Relaxed structures: Na(110) on Ta2C(0001) (anti-CdI2 structure)

The metal film is strained to fit the substrate, and the learned potential PET-MAD placed it. DFT then relaxed the substrate's upper half and the film's two nearest planes, with the rest of the film rigid.

The strained film alone (24 Na atoms), relaxed in r2SCAN+rVV10:
24
Lattice="-7.757 2.6871 0 -4.6542 -8.0614 0 0 0 30.4012" pbc="T T F"
Na -6.137 -4.979 15.889
Na -10.135 -3.528 15.887
Na -3.381 -2.64 15.895
Na -7.159 -1.431 15.895
Na -0.448 -0.516 15.892
Na -4.409 0.938 15.888
Na -8.127 -4.27 18.839
Na -9.151 -0.688 18.845
Na -2.43 0.208 18.847
Na -4.245 -5.612 18.902
Na -5.272 -2.035 18.906
Na -6.307 1.548 18.896
Na -6.162 -4.914 21.937
Na -10.041 -3.57 21.937
Na -3.318 -2.675 21.937
Na -7.196 -1.331 21.937
Na -0.474 -0.435 21.937
Na -4.352 0.908 21.937
Na -4.223 -5.586 24.913
Na -8.101 -4.242 24.913
Na -5.257 -2.003 24.913
Na -9.136 -0.659 24.913
Na -2.413 0.236 24.913
Na -6.291 1.58 24.913

The substrate's slab alone (18 C and 36 Ta atoms), relaxed in r2SCAN+rVV10:
54
Lattice="-7.757 2.6871 0 -4.6542 -8.0614 0 0 0 30.4012" pbc="T T F"
Ta -6.204 -7.166 5.5
Ta -10.859 -4.479 5.5
Ta -7.756 -4.479 5.5
Ta -4.653 -4.479 5.5
Ta -9.307 -1.792 5.5
Ta -6.204 -1.792 5.5
Ta -3.101 -1.792 5.5
Ta -7.756 0.895 5.5
Ta -4.653 0.895 5.5
C -9.308 -5.375 6.71
C -6.205 -5.375 6.71
C -3.102 -5.375 6.71
C -7.756 -2.688 6.71
C -4.653 -2.687 6.71
C -1.551 -2.688 6.71
C -6.205 0 6.71
C -3.102 0 6.71
C 0.001 0 6.71
Ta -7.757 -6.27 7.956
Ta -4.654 -6.27 7.956
Ta -9.308 -3.583 7.956
Ta -6.206 -3.583 7.956
Ta -3.103 -3.583 7.956
Ta -7.757 -0.896 7.956
Ta -4.654 -0.896 7.956
Ta -1.551 -0.896 7.956
Ta -6.206 1.791 7.956
Ta -6.21 -7.166 10.432
Ta -10.864 -4.479 10.432
Ta -7.761 -4.479 10.432
Ta -4.659 -4.479 10.432
Ta -9.313 -1.792 10.432
Ta -6.21 -1.792 10.432
Ta -3.107 -1.792 10.432
Ta -7.761 0.895 10.433
Ta -4.659 0.895 10.432
C -9.312 -5.374 11.675
C -6.209 -5.374 11.675
C -3.106 -5.374 11.675
C -7.76 -2.687 11.675
C -4.657 -2.687 11.675
C -1.555 -2.687 11.675
C -6.209 0 11.675
C -3.106 0 11.675
C -0.003 0 11.675
Ta -7.758 -6.27 12.887
Ta -4.655 -6.27 12.887
Ta -9.31 -3.582 12.887
Ta -6.207 -3.582 12.887
Ta -3.104 -3.582 12.887
Ta -7.758 -0.895 12.887
Ta -4.655 -0.895 12.887
Ta -1.553 -0.895 12.887
Ta -6.207 1.792 12.887

The strained film alone (24 Na atoms), relaxed in r2SCAN+rVV10:
24
Lattice="-7.757 2.6871 0 -4.6542 -8.0614 0 0 0 30.4012" pbc="T T F"
Na -6.162 -4.922 15.022
Na -10.04 -3.579 15.022
Na -3.317 -2.683 15.022
Na -7.196 -1.34 15.022
Na -0.473 -0.444 15.022
Na -4.352 0.9 15.022
Na -4.222 -5.594 17.999
Na -8.101 -4.251 17.999
Na -5.257 -2.011 17.999
Na -9.135 -0.668 17.999
Na -2.412 0.228 17.999
Na -6.291 1.571 17.999
Na -6.162 -4.922 20.975
Na -10.04 -3.579 20.975
Na -3.317 -2.683 20.975
Na -7.196 -1.34 20.975
Na -0.473 -0.444 20.975
Na -4.352 0.9 20.975
Na -4.222 -5.594 23.951
Na -8.101 -4.251 23.951
Na -5.257 -2.011 23.951
Na -9.135 -0.668 23.951
Na -2.412 0.228 23.951
Na -6.291 1.571 23.951
